Relaxed structures from a DFT study of the aqueous cleavage of the Ga-P bond of Ga(OH)2(H2O)-PH2 (a cluster model of GaP) by H3PO4; 3 further explicit waters

They can include metastable forms and fragments. Learned potentials proposed many of the starting structures.

The reactants' complex (1 Ga, 15 H, 10 O and 2 P atoms, singlet), relaxed in B3LYP-D4 in a continuum of water:
28
pbc="F F F"
O 0.079 1.137 2.732
Ga 1.303 0.746 1.392
O 0.723 -1.056 0.819
O 0.496 1.789 -0.047
P 3.602 0.994 1.527
O -2.417 0.629 2.2
P -2.551 0.196 0.676
O -4.124 -0.035 0.507
O -2.062 1.303 -0.224
O -1.903 -1.155 0.465
O -1.277 -1.944 -2.071
O 1.348 -1.535 -1.709
O 1.74 1.116 -2.245
H 0.364 0.835 3.608
H -0.278 -1.145 0.736
H 0.934 1.594 -0.937
H -0.502 1.629 -0.153
H 3.729 -0.04 2.496
H 3.825 0.129 0.42
H -1.454 0.838 2.46
H -4.656 0.779 0.522
H -1.682 -1.32 -2.692
H 1.658 0.133 -2.18
H -1.573 -1.643 -1.174
H 1.078 -1.301 -0.087
H 0.407 -1.748 -1.964
H 1.893 -2.281 -2.003
H 1.301 1.359 -3.074

The products' complex (1 Ga, 15 H, 10 O and 2 P atoms, singlet), relaxed in B3LYP-D4 in a continuum of water:
28
pbc="F F F"
O -1.843 1.264 0.883
Ga -1.919 -0.432 0.177
O -3.593 -1.073 -0.146
O -1.028 -1.534 1.499
P 1.351 0.189 2.929
O 1.461 0.053 -0.498
P 0.675 -0.757 -1.606
O 1.159 -2.165 -1.631
O 0.959 -0.07 -2.998
O -0.837 -0.581 -1.343
O 0.068 -3.577 0.396
O 0.328 2.394 -0.134
O 0.228 2.442 -2.889
H -2.665 1.756 0.735
H -3.579 -1.823 -0.76
H -0.579 -2.372 1.109
H -0.331 -1.046 2.009
H 1.407 1.56 2.581
H 2.682 -0.121 2.558
H 1.104 0.98 -0.32
H 1.612 0.366 4.31
H 0.694 0.909 -3.03
H 0.764 -3.982 0.936
H 0.536 -3.144 -0.367
H 0.729 3.043 0.463
H -0.519 2.082 0.299
H 0.256 2.578 -1.911
H 0.881 3.059 -3.253

An intermediate (1 Ga, 15 H, 10 O and 2 P atoms, singlet), relaxed in B3LYP-D4 in a continuum of water:
28
pbc="F F F"
O 0.576 -1.054 1.925
Ga 1.076 -1.31 0.151
O -0.464 -2.303 -0.553
O -2.686 -1.254 0.377
P 3.063 -2.289 -0.552
O -1.472 1.236 -0.048
P -0.335 1.257 -1.164
O 0.207 2.739 -1.232
O -0.93 0.875 -2.474
O 0.832 0.392 -0.665
O -0.334 1.382 2.296
O -0.711 -1.751 -3.1
O 1.177 3.376 1.123
H 1.254 -1.378 2.536
H -0.537 -2.185 -1.555
H -2.429 -0.324 0.196
H -3.459 -1.421 -0.183
H 3.872 -1.365 0.166
H 3.066 -3.262 0.486
H -1.117 1.35 0.895
H 0.606 3.059 -0.358
H -1.344 -1.979 -0.181
H 0.043 0.449 2.271
H -0.873 1.45 3.098
H 0.105 -1.895 -3.604
H -0.77 -0.768 -2.968
H 0.9 4.248 1.444
H 0.683 2.724 1.675

An intermediate (1 Ga, 15 H, 10 O and 2 P atoms, singlet), relaxed in B3LYP-D4 in a continuum of water:
28
pbc="F F F"
O 0.125 1.26 1.914
Ga -0.81 -0.214 1.249
O -2.103 -1.199 2.116
O 0.6 -1.537 1.98
P -2.471 1.561 0.22
O 2.028 -0.468 -0.839
P 0.704 -1.088 -1.452
O 0.885 -2.555 -1.635
O 0.472 -0.407 -2.86
O -0.482 -0.667 -0.566
O 0.425 -3.831 0.714
O 1.597 2.036 -0.142
O 0.286 2.19 -2.553
H 0.727 1.008 2.631
H -2.997 -0.857 1.972
H 0.552 -2.452 1.556
H 1.509 -1.227 1.837
H -1.852 2.626 -0.464
H -3.347 2.29 1.05
H 1.955 0.502 -0.579
H -3.38 1.137 -0.772
H 0.356 0.598 -2.805
H 0.62 -3.476 -0.192
H 1.141 -4.455 0.91
H 1.063 1.85 0.689
H 2.321 2.628 0.112
H -0.631 2.478 -2.428
H 0.707 2.267 -1.662
